Relaxed surfaces of SnSbRh (F-43m)

Miller indices refer to the conventional cell with roughly a = 6.3 Å. A slab's termination, or an adsorbate's site, needn't be the most stable one. Unless it was free, the lattice is the bulk crystal's, which may come from another functional.

A (111) slab (4 Rh, 4 Sb and 4 Sn atoms), relaxed in r2SCAN with the first 6 atoms held:
12
Lattice="4.5196 0 0 -2.2598 3.9141 0 0 0 27.2558" pbc="T T F"
Sb 2.26 1.305 10.86
Rh 0 0 11.783
Sn 0 2.609 12.705
Sb 0 0 14.55
Rh 0 2.609 15.473
Sn 2.26 1.305 16.396
Sb 0 2.609 7.231
Rh 2.26 1.305 8.231
Sn 0 0 8.975
Sb 0 2.609 18.255
Rh 2.26 1.305 19.049
Sn 0 0 20.05

A (110) slab (7 Rh, 7 Sb and 7 Sn atoms), relaxed in r2SCAN:
21
Lattice="4.5196 0 0 0 6.3917 0 0 0 27.8988" pbc="T T F"
Sn 0 0.006 7.119
Sb 0 3.232 7.153
Rh 2.26 1.632 7.42
Sb 2.26 6.384 9.42
Sn 2.26 3.235 9.454
Rh 0 4.773 9.511
Rh 2.26 1.579 11.683
Sb 0 3.171 11.703
Sn 0 6.377 11.693
Sn 2.26 3.18 13.949
Rh 0 4.778 13.949
Sb 2.26 6.368 13.949
Rh 2.26 1.579 16.216
Sb 0 3.171 16.196
Sn 0 6.377 16.206
Sn 2.26 3.235 18.445
Rh 0 4.773 18.387
Sb 2.26 6.384 18.478
Rh 2.26 1.632 20.479
Sb 0 3.232 20.746
Sn 0 0.006 20.78

A (331) slab (10 Rh, 10 Sb and 10 Sn atoms), relaxed in r2SCAN with the first 12 atoms held:
30
Lattice="4.5196 0 0 2.2598 9.8502 0 0 0 28.2703" pbc="T T F"
Sb 4.52 4.147 11.569
Rh 2.26 2.592 11.936
Sn 4.52 1.037 12.302
Sb 2.26 7.776 13.035
Rh 4.52 6.221 13.402
Sn 2.26 4.666 13.769
Sb 2.26 1.555 14.502
Rh 0 0 14.868
Sn 4.52 8.295 15.235
Sb 4.52 5.184 15.968
Rh 2.26 3.629 16.335
Sn 4.52 2.074 16.701
Sb 4.518 3.121 7.34
Sn 4.52 0.07 7.782
Rh 2.259 1.723 7.821
Sb 2.259 6.796 8.586
Rh 4.52 5.214 9.131
Sn 2.26 3.772 9.425
Sb 2.259 0.524 10.09
Rh 2.26 8.816 10.536
Sn 4.52 7.289 10.809
Sb 2.259 8.816 17.48
Rh 4.52 7.232 17.751
Sn 2.26 5.727 18.143
Sb 2.26 2.528 18.862
Rh 4.52 1.046 19.153
Sn 4.521 9.303 19.793
Sb 4.52 6.142 20.39
Rh 2.261 4.583 20.452
Sn 4.521 3.112 20.996

A (211) slab (10 Rh, 10 Sb and 10 Sn atoms), relaxed in r2SCAN with the first 12 atoms held:
30
Lattice="4.5196 0 0 0 11.0707 0 0 0 26.0822" pbc="T T F"
Sn 2.26 0 11.084
Sb 2.26 5.535 11.084
Rh 2.26 8.303 11.084
Sb 0 1.845 12.389
Rh 0 4.613 12.389
Sn 0 7.38 12.389
Rh 2.26 0.923 13.693
Sn 2.26 3.69 13.693
Sb 2.26 9.226 13.693
Sn 0 0 14.998
Sb 0 5.535 14.998
Rh 0 8.303 14.998
Sn 0 10.867 7.242
Sb 0 5.429 7.278
Rh 0 8.178 7.524
Sb 2.26 1.73 8.333
Sn 2.26 7.285 8.428
Rh 2.26 4.526 8.629
Sn 0 3.606 9.779
Rh 0 0.876 9.856
Sb 0 9.203 9.86
Rh 2.26 4.685 16.217
Sn 2.26 7.394 16.206
Sb 2.26 1.939 16.287
Rh 0 1.019 17.483
Sb 0 9.29 17.635
Sn 0 3.808 17.909
Rh 2.26 8.389 18.564
Sn 2.26 0.117 18.81
Sb 2.26 5.688 18.79
